Relaxed structures: P-3m1 HfS2(0001) on P42/nmc ZrO2(101)

2 cells of HfS2(0001) on 1 of ZrO2(101), with [11-20] along [010]; the film is strained by +0.6% and −0.9% in the plane and +0.4% along its normal. The learned potential PET-MAD placed the film on the substrate, for up to three pairs of terminations. DFT then relaxed up to 6 Å on each side of the interface, with the rest of the substrate held and the rest of the film rigid, and the same atoms of each slab alone.

The interface (8 Hf, 28 O, 16 S and 14 Zr atoms), relaxed in r2SCAN+rVV10:
66
Lattice="3.5958 0 0 0 6.3232 0 0 0 56" pbc="T T F"
O 1.778 5.756 6.862
O 0.002 2.259 7.078
Zr 1.793 1.315 7.692
Zr 0.019 4.576 7.808
O 1.805 3.701 8.38
O 3.587 0.112 8.639
O 1.793 1.537 9.776
O 0.005 4.298 10.044
Zr 1.799 3.415 10.636
Zr 0.002 0.289 10.691
O 1.799 5.743 11.263
O 3.595 2.171 11.542
O 1.798 3.611 12.726
O 0 0.022 13.021
Zr 0 2.328 13.613
Zr 1.798 5.489 13.613
O 1.798 1.471 14.205
O 0 4.206 14.499
O 1.798 5.655 15.684
O 0 2.067 15.978
Zr 1.798 1.211 16.57
Zr 0 4.372 16.57
O 1.798 3.516 17.163
O 0 6.251 17.457
O 1.798 1.377 18.641
O 0 4.112 18.936
Zr 0 0.094 19.528
Zr 1.798 3.256 19.528
O 1.798 5.561 20.12
O 0 1.973 20.415
O 1.796 3.409 21.603
O 0.001 6.175 21.88
Zr 0.003 2.166 22.503
Zr 1.799 5.302 22.457
O 1.801 1.28 23.105
O 3.592 4.055 23.353
O 1.792 5.467 24.509
O 0.005 1.907 24.766
Zr 1.81 1.025 25.34
Zr 3.594 4.266 25.43
O 1.798 3.318 26.035
O 3.583 6.153 26.245
S 1.794 1.035 28.655
S 3.593 4.187 28.674
Hf 3.593 2.091 30.11
Hf 1.795 5.25 30.105
S 1.795 3.152 31.549
S 3.593 6.312 31.544
S 1.798 1.048 34.538
S 0.001 4.209 34.538
Hf 0.003 2.106 35.979
Hf 1.801 5.267 35.979
S 0.002 0.005 37.419
S 1.8 3.167 37.419
S 1.798 1.048 40.445
S 0.001 4.209 40.445
Hf 0.003 2.106 41.886
Hf 1.801 5.267 41.886
S 0.002 0.005 43.325
S 1.8 3.167 43.325
S 1.795 1.068 46.335
S 3.593 4.229 46.335
Hf 3.594 2.131 47.773
Hf 1.796 5.293 47.773
S 0 0.026 49.211
S 1.798 3.188 49.211

The strained slab of P-3m1 HfS2(0001) alone (8 Hf and 16 S atoms), relaxed in r2SCAN+rVV10:
24
Lattice="3.5958 0 0 0 6.3232 0 0 0 33.6" pbc="T T F"
S 1.808 1.019 6.525
S 0.01 4.181 6.525
Hf 0.012 2.08 7.963
Hf 1.81 5.242 7.963
S 1.808 3.142 9.399
S 0.01 6.304 9.399
S 1.81 1.04 12.402
S 0.012 4.201 12.402
Hf 0.015 2.098 13.843
Hf 1.813 5.26 13.843
S 1.811 3.159 15.283
S 0.013 6.321 15.283
S 1.81 1.04 18.309
S 0.012 4.201 18.309
Hf 0.015 2.098 19.75
Hf 1.813 5.26 19.75
S 1.811 3.159 21.189
S 0.013 6.321 21.189
S 1.807 1.06 24.199
S 0.009 4.221 24.199
Hf 0.01 2.123 25.637
Hf 1.808 5.285 25.637
S 0.012 0.018 27.075
S 1.81 3.18 27.075
